Relaxed structures: I4/mmm Na4OI2(001) on Pbca HfO2(001)

5 cells of Na4OI2(001) on 2 of HfO2(001), with [120] along [010]; the film is strained by −2.1% and −3.1% in the plane and +1.9% along its normal. The learned potential PET-MAD placed the film on the substrate, for up to three pairs of terminations. DFT then relaxed up to 6 Å on each side of the interface, with the rest of the substrate held and the rest of the film rigid, and the same atoms of each slab alone.

The interface (56 Hf, 30 I, 60 Na and 127 O atoms), relaxed in r2SCAN+rVV10:
273
Lattice="0 9.9676 0 -10.074 0 0 0 0 56" pbc="T T F"
O -7.454 4.955 7.564
O -2.417 4.955 7.564
O -5.141 9.943 7.566
O -0.104 9.943 7.566
O -9.768 2.807 7.828
O -4.731 2.807 7.828
O -7.86 7.791 7.827
O -2.823 7.791 7.827
Hf -6.286 3.776 8.591
Hf -1.249 3.776 8.591
Hf -6.305 8.76 8.593
Hf -1.268 8.76 8.593
Hf -9.107 1.214 8.766
Hf -4.07 1.214 8.766
Hf -8.519 6.196 8.765
Hf -3.482 6.196 8.765
O -7.177 2.089 9.174
O -2.14 2.089 9.174
O -5.412 7.073 9.173
O -0.374 7.073 9.173
O -9.982 4.8 9.89
O -4.945 4.8 9.89
O -7.644 9.782 9.892
O -2.607 9.782 9.892
O -7.476 4.78 10.069
O -2.439 4.78 10.069
O -5.113 9.766 10.07
O -0.076 9.766 10.07
O -9.649 2.192 10.528
O -4.612 2.192 10.528
O -7.979 7.175 10.527
O -2.942 7.175 10.527
Hf -6.386 1.139 11.042
Hf -1.349 1.139 11.042
Hf -6.202 6.123 11.04
Hf -1.165 6.123 11.04
Hf -8.776 3.841 11.425
Hf -3.739 3.841 11.425
Hf -8.851 8.825 11.425
Hf -3.814 8.825 11.425
O -6.966 2.874 11.921
O -1.929 2.874 11.921
O -5.626 7.86 11.92
O -0.589 7.86 11.92
O -7.599 0.21 12.471
O -2.562 0.21 12.471
O -10.028 5.194 12.47
O -4.991 5.194 12.47
O -5.088 0.265 12.64
O -0.051 0.265 12.64
O -7.502 5.249 12.64
O -2.465 5.249 12.64
O -9.412 2.902 13.221
O -4.375 2.902 13.221
O -8.218 7.885 13.221
O -3.181 7.885 13.221
Hf -6.267 3.836 13.683
Hf -1.23 3.836 13.683
Hf -6.325 8.819 13.683
Hf -1.288 8.819 13.683
Hf -8.786 1.148 14.049
Hf -3.749 1.148 14.049
Hf -8.844 6.132 14.049
Hf -3.807 6.132 14.049
O -6.893 2.082 14.511
O -1.856 2.082 14.511
O -5.699 7.066 14.511
O -0.662 7.066 14.511
O -7.568 4.749 15.108
O -2.531 4.749 15.108
O -10.062 9.733 15.108
O -5.025 9.733 15.108
O -5.049 4.749 15.23
O -0.012 4.749 15.23
O -7.543 9.733 15.23
O -2.506 9.733 15.23
O -9.412 2.082 15.828
O -4.375 2.082 15.828
O -8.218 7.066 15.828
O -3.181 7.066 15.828
Hf -6.267 1.148 16.29
Hf -1.23 1.148 16.29
Hf -6.325 6.132 16.29
Hf -1.288 6.132 16.29
Hf -8.786 3.836 16.655
Hf -3.749 3.836 16.655
Hf -8.844 8.819 16.655
Hf -3.807 8.819 16.655
O -6.893 2.902 17.117
O -1.856 2.902 17.117
O -5.699 7.885 17.117
O -0.662 7.885 17.117
O -7.568 0.234 17.715
O -2.531 0.234 17.715
O -10.062 5.218 17.715
O -5.025 5.218 17.715
O -5.049 0.234 17.837
O -0.012 0.234 17.837
O -7.543 5.218 17.837
O -2.506 5.218 17.837
O -9.412 2.902 18.434
O -4.375 2.902 18.434
O -8.218 7.885 18.434
O -3.181 7.885 18.434
Hf -6.267 3.836 18.896
Hf -1.23 3.836 18.896
Hf -6.325 8.819 18.896
Hf -1.288 8.819 18.896
Hf -8.786 1.148 19.262
Hf -3.749 1.148 19.262
Hf -8.844 6.132 19.262
Hf -3.807 6.132 19.262
O -6.893 2.082 19.724
O -1.856 2.082 19.724
O -5.699 7.066 19.724
O -0.662 7.066 19.724
O -7.613 4.715 20.294
O -2.57 4.721 20.301
O -10.023 9.698 20.309
O -4.984 9.703 20.303
O -5.077 4.762 20.452
O -0.051 4.772 20.495
O -7.51 9.747 20.482
O -2.465 9.763 20.487
O -9.471 2.091 21.029
O -4.427 2.095 21.027
O -8.169 7.087 21.02
O -3.116 7.095 21.026
Hf -6.266 1.142 21.517
Hf -6.342 6.122 21.488
Hf -1.295 6.146 21.537
Hf -1.226 1.161 21.557
Hf -8.926 3.831 21.911
Hf -3.816 3.833 21.864
Hf -8.764 8.826 21.897
Hf -3.687 8.855 21.897
O -7.11 2.805 22.365
O -2.013 2.85 22.41
O -5.464 7.781 22.373
O -0.469 7.782 22.438
O -10.012 0.181 22.916
O -4.976 0.216 22.902
O -7.635 5.182 22.857
O -2.583 5.2 22.893
O -5.122 5.15 22.971
O -7.506 0.207 23.051
O -2.474 0.247 23.074
O -0.087 5.184 23.097
O -9.68 2.869 23.726
O -4.617 2.873 23.712
O -7.954 7.852 23.705
O -2.911 7.897 23.704
Hf -6.525 3.764 24.099
Hf -6.078 8.77 24.107
Hf -1.035 8.768 24.239
Hf -1.557 3.826 24.258
Hf -3.869 6.241 24.254
Hf -8.845 1.216 24.406
Hf -3.822 1.209 24.442
Hf -8.781 6.146 24.363
O -5.43 7.153 24.999
O -7.239 2.221 25.065
O -2.195 2.183 25.088
O -0.122 7.278 25.189
O -7.551 4.969 25.344
O -0.185 0.217 25.372
O -2.865 5.02 25.382
O -5.028 9.92 25.394
I -0.216 4.303 27.077
I -2.432 8.393 27.25
Na -1.249 1.331 27.367
I -4.402 2.493 27.48
Na -7.339 3.482 27.521
I -8.169 0.326 27.601
Na -9.469 7.441 27.628
Na -3.297 5.364 27.656
Na -5.284 9.39 27.666
I -6.355 6.455 27.891
O -1.28 1.417 29.818
Na -3.293 0.443 29.89
Na -6.309 1.437 29.92
Na -9.338 2.38 29.874
O -7.37 3.407 29.911
Na -2.305 3.384 29.879
O -3.27 5.392 29.93
O -9.413 7.393 29.921
Na -0.283 9.406 29.904
Na -5.338 4.417 29.95
Na -8.338 5.418 29.959
Na -1.312 6.41 29.994
Na -4.323 7.396 29.972
Na -7.333 8.401 29.989
O -5.28 9.42 29.972
Na -1.294 1.42 32.211
Na -7.338 3.413 32.211
Na -3.308 5.407 32.211
Na -9.353 7.401 32.211
Na -5.323 9.394 32.211
I -8.345 0.421 32.395
I -4.315 2.415 32.395
I -0.286 4.409 32.395
I -6.33 6.402 32.395
I -2.3 8.396 32.395
I -1.292 1.418 35.478
I -7.337 3.412 35.478
I -3.307 5.405 35.478
I -9.351 7.399 35.478
I -5.322 9.392 35.478
Na -8.345 0.423 35.661
Na -4.316 2.417 35.661
Na -0.286 4.41 35.661
Na -6.331 6.404 35.661
Na -2.301 8.397 35.661
O -8.346 0.424 37.948
Na -3.312 0.423 37.947
Na -6.329 1.418 37.948
Na -9.356 2.416 37.947
O -4.316 2.417 37.948
Na -2.299 3.412 37.948
Na -5.327 4.41 37.947
O -0.286 4.411 37.948
Na -8.343 5.405 37.948
O -6.331 6.404 37.948
Na -1.297 6.403 37.947
Na -4.314 7.399 37.948
Na -7.341 8.397 37.947
O -2.301 8.398 37.948
Na -0.284 9.392 37.948
Na -8.345 0.423 40.234
Na -4.316 2.417 40.234
Na -0.286 4.41 40.234
Na -6.331 6.404 40.234
Na -2.301 8.397 40.234
I -1.293 1.418 40.418
I -7.338 3.412 40.418
I -3.308 5.405 40.418
I -9.352 7.399 40.418
I -5.323 9.392 40.418
I -8.344 0.422 43.501
I -4.314 2.415 43.501
I -0.285 4.409 43.501
I -6.329 6.402 43.501
I -2.3 8.396 43.501
Na -1.294 1.42 43.684
Na -7.338 3.414 43.684
Na -3.308 5.407 43.684
Na -9.353 7.401 43.684
Na -5.323 9.394 43.684
O -1.288 1.421 45.948
O -7.332 3.415 45.948
O -3.303 5.408 45.948
O -9.347 7.402 45.948
O -5.317 9.395 45.948
Na -3.303 0.423 45.955
Na -6.324 1.423 45.956
Na -9.347 2.416 45.955
Na -2.294 3.417 45.956
Na -5.318 4.41 45.955
Na -8.338 5.41 45.956
Na -1.288 6.403 45.955
Na -4.309 7.404 45.956
Na -7.333 8.397 45.955
Na -0.279 9.397 45.956
Na -1.292 1.418 48.204
Na -7.337 3.411 48.204
Na -3.307 5.405 48.204
Na -9.351 7.398 48.204
Na -5.322 9.392 48.204
I -8.346 0.419 48.436
I -4.316 2.413 48.436
I -0.287 4.406 48.436
I -6.331 6.4 48.436
I -2.302 8.393 48.436

The strained slab of I4/mmm Na4OI2(001) alone (30 I, 60 Na and 15 O atoms), relaxed in r2SCAN+rVV10:
105
Lattice="0 9.9676 0 -10.074 0 0 0 0 34.56" pbc="T T F"
I -8.335 0.413 6.791
I -4.305 2.407 6.791
I -0.275 4.4 6.791
I -6.32 6.394 6.791
I -2.29 8.387 6.791
Na -1.282 1.412 7.026
Na -7.326 3.406 7.026
Na -3.297 5.399 7.026
Na -9.341 7.393 7.026
Na -5.311 9.386 7.026
Na -3.294 0.415 9.274
Na -6.322 1.412 9.275
O -1.281 1.414 9.28
Na -9.338 2.409 9.274
O -7.326 3.408 9.28
Na -2.293 3.406 9.275
Na -5.309 4.402 9.274
Na -8.337 5.399 9.275
O -3.296 5.401 9.28
Na -1.279 6.396 9.274
O -9.341 7.395 9.28
Na -4.308 7.393 9.275
Na -7.324 8.389 9.274
O -5.311 9.388 9.28
Na -0.278 9.386 9.275
Na -1.282 1.413 11.544
Na -7.327 3.407 11.544
Na -3.297 5.4 11.544
Na -9.342 7.394 11.544
Na -5.312 9.387 11.544
I -8.334 0.415 11.727
I -4.304 2.408 11.727
I -0.275 4.402 11.727
I -6.319 6.396 11.727
I -2.289 8.389 11.727
I -1.281 1.412 14.811
I -7.325 3.405 14.811
I -3.296 5.399 14.811
I -9.34 7.392 14.811
I -5.311 9.386 14.811
Na -8.334 0.417 14.994
Na -4.304 2.41 14.994
Na -0.275 4.404 14.994
Na -6.319 6.397 14.994
Na -2.29 8.391 14.994
O -8.334 0.417 17.281
Na -3.301 0.416 17.28
Na -6.317 1.411 17.281
Na -9.345 2.409 17.28
O -4.305 2.411 17.281
Na -2.288 3.405 17.281
Na -5.315 4.403 17.28
O -0.275 4.404 17.281
Na -8.332 5.399 17.281
O -6.32 6.398 17.281
Na -1.286 6.396 17.28
Na -4.303 7.392 17.281
Na -7.33 8.39 17.28
O -2.29 8.391 17.281
Na -0.273 9.386 17.281
Na -8.334 0.416 19.567
Na -4.305 2.41 19.567
Na -0.275 4.404 19.567
Na -6.319 6.397 19.567
Na -2.29 8.391 19.567
I -1.282 1.412 19.751
I -7.326 3.405 19.751
I -3.297 5.399 19.751
I -9.341 7.392 19.751
I -5.311 9.386 19.751
I -8.333 0.415 22.834
I -4.303 2.409 22.834
I -0.274 4.402 22.834
I -6.318 6.396 22.834
I -2.288 8.389 22.834
Na -1.282 1.413 23.017
Na -7.327 3.407 23.017
Na -3.297 5.4 23.017
Na -9.342 7.394 23.017
Na -5.312 9.387 23.017
Na -3.292 0.416 25.288
Na -6.312 1.417 25.289
O -1.277 1.415 25.282
Na -9.336 2.409 25.288
O -7.321 3.408 25.282
Na -2.283 3.41 25.289
Na -5.307 4.403 25.288
Na -8.327 5.404 25.289
O -3.291 5.402 25.282
Na -1.277 6.396 25.288
O -9.336 7.395 25.282
Na -4.298 7.397 25.289
Na -7.321 8.39 25.288
O -5.306 9.389 25.282
Na -0.268 9.391 25.289
Na -1.281 1.411 27.537
Na -7.325 3.405 27.537
Na -3.296 5.398 27.537
Na -9.34 7.392 27.537
Na -5.311 9.385 27.537
I -8.335 0.412 27.769
I -4.305 2.406 27.769
I -0.276 4.4 27.769
I -6.32 6.393 27.769
I -2.291 8.387 27.769
